Relaxed crystal structures

SrNdPt4 (F-43m), relaxed in r2SCAN:
{"group": "F-43m", "cell": {"a": 7.779}, "sites": [["Sr", "4a", 0, 0, 0], ["Nd", "4c", 0.25, 0.25, 0.25], ["Pt", "16e", 0.6251, 0.6251, 0.6251]]}

Sr4PtCu3 (Pmm2), relaxed in r2SCAN:
{"group": "Pmm2", "cell": {"a": 4.404, "b": 4.406, "c": 11.438}, "sites": [["Sr", "1a", 0, 0, 0], ["Sr", "1b", 0, 0.5, 0.2874], ["Sr", "1c", 0.5, 0, 0.5177], ["Sr", "1d", 0.5, 0.5, 0.7886], ["Pt", "1a", 0, 0, 0.7122], ["Cu", "1b", 0, 0.5, 0.5947], ["Cu", "1c", 0.5, 0, 0.1952], ["Cu", "1d", 0.5, 0.5, 0.096]]}

Sr4PtCu3 (Pmm2), relaxed in PBEsol:
{"group": "Pmm2", "cell": {"a": 4.322, "b": 4.352, "c": 11.307}, "sites": [["Sr", "1a", 0, 0, 0], ["Sr", "1b", 0, 0.5, 0.2873], ["Sr", "1c", 0.5, 0, 0.5159], ["Sr", "1d", 0.5, 0.5, 0.7883], ["Pt", "1a", 0, 0, 0.713], ["Cu", "1b", 0, 0.5, 0.5917], ["Cu", "1c", 0.5, 0, 0.1974], ["Cu", "1d", 0.5, 0.5, 0.0941]]}

Sr2Pt3Si5 (Ibam), relaxed in r2SCAN:
{"group": "Ibam", "cell": {"a": 10.114, "b": 11.859, "c": 6.042}, "sites": [["Sr", "8j", 0.2361, 0.3717, 0], ["Pt", "4a", 0, 0, 0.25], ["Pt", "8j", 0.1133, 0.6342, 0], ["Si", "4b", 0.5, 0, 0.25], ["Si", "8g", 0, 0.2337, 0.25], ["Si", "8j", 0.1439, 0.1136, 0]]}

SrScPt (P4/nmm), relaxed in r2SCAN:
{"group": "P4/nmm", "origin": 2, "cell": {"a": 4.531, "c": 7.918}, "sites": [["Sr", "2c", 0.25, 0.25, 0.3548], ["Sc", "2a", 0.75, 0.25, 0], ["Pt", "2c", 0.25, 0.25, 0.8106]]}

Sr3Pt2Sn2 (Pbcm), relaxed in r2SCAN:
{"group": "Pbcm", "cell": {"a": 6.119, "b": 8.852, "c": 14.255}, "sites": [["Sr", "4d", 0.1459, 0.2504, 0.25], ["Sr", "8e", 0.3533, 0.6069, 0.0987], ["Pt", "8e", 0.1155, 0.5327, 0.5881], ["Sn", "4c", 0.1341, 0.25, 0], ["Sn", "4d", 0.3392, 0.9034, 0.25]]}
